Relaxed structures: P42/ncm AuI(001) on F-43m GaAs(110)

6 cells of AuI(001) on 5 of GaAs(110), with [120] along [1-11]; the film is strained by +4.4% and −1.6% in the plane and −1.1% along its normal. The learned potential PET-MAD placed the film on the substrate, for up to three pairs of terminations. DFT then relaxed up to 6 Å on each side of the interface, with the rest of the substrate held and the rest of the film rigid, and the same atoms of each slab alone.

The strained slab of P42/ncm AuI(001) alone (36 Au and 36 I atoms), relaxed in r2SCAN+rVV10:
72
Lattice="-7.9899 5.6497 0 -3.9949 -11.2994 0 0 0 32" pbc="T T F"
I -8.089 -8.204 6.91
I -4.094 -6.318 6.914
I -10.088 -4.436 6.914
I -6.093 -2.553 6.91
I -2.097 -0.667 6.913
I -8.09 1.212 6.914
Au -4.587 -7.728 9.069
Au -7.589 -6.796 9.065
Au -10.581 -5.846 9.069
Au -3.594 -4.911 9.069
Au -6.586 -3.963 9.065
Au -9.587 -3.03 9.069
Au -2.59 -2.078 9.068
Au -5.592 -1.146 9.065
Au -8.583 -0.197 9.069
Au -1.596 0.739 9.069
Au -4.588 1.686 9.065
Au -7.59 2.62 9.069
I -5.084 -9.146 11.213
I -7.084 -5.38 11.209
I -3.09 -3.494 11.212
I -9.081 -1.615 11.213
I -5.085 0.269 11.209
I -7.085 4.036 11.213
I -8.074 -8.203 13.903
I -4.079 -6.32 13.903
I -10.071 -4.437 13.903
I -6.076 -2.554 13.903
I -2.081 -0.67 13.903
I -8.074 1.213 13.903
Au -3.579 -9.609 16
Au -6.571 -8.668 15.998
Au -2.576 -6.785 15.998
Au -5.576 -5.843 16
Au -8.568 -4.901 15.998
Au -1.581 -3.959 16
Au -4.573 -3.018 15.998
Au -7.574 -2.076 16
Au -0.578 -1.135 15.998
Au -3.579 -0.193 16
Au -6.571 0.748 15.998
Au -5.576 3.574 16
I -5.076 -9.136 18.097
I -7.073 -5.369 18.097
I -3.078 -3.486 18.097
I -9.071 -1.603 18.097
I -5.076 0.28 18.097
I -7.073 4.047 18.097
I -8.079 -8.192 20.773
I -4.084 -6.309 20.773
I -10.076 -4.426 20.773
I -6.081 -2.542 20.773
I -2.086 -0.659 20.773
I -8.079 1.224 20.773
Au -4.581 -7.725 22.935
Au -7.579 -6.778 22.936
Au -10.573 -5.842 22.935
Au -3.584 -4.895 22.936
Au -6.578 -3.959 22.935
Au -9.577 -3.012 22.936
Au -2.584 -2.075 22.935
Au -5.582 -1.129 22.936
Au -8.576 -0.192 22.935
Au -1.587 0.754 22.936
Au -4.581 1.691 22.935
Au -7.579 2.638 22.936
I -5.082 -9.133 25.102
I -7.079 -5.367 25.102
I -3.085 -3.483 25.102
I -9.077 -1.6 25.102
I -5.082 0.283 25.102
I -7.08 4.05 25.102
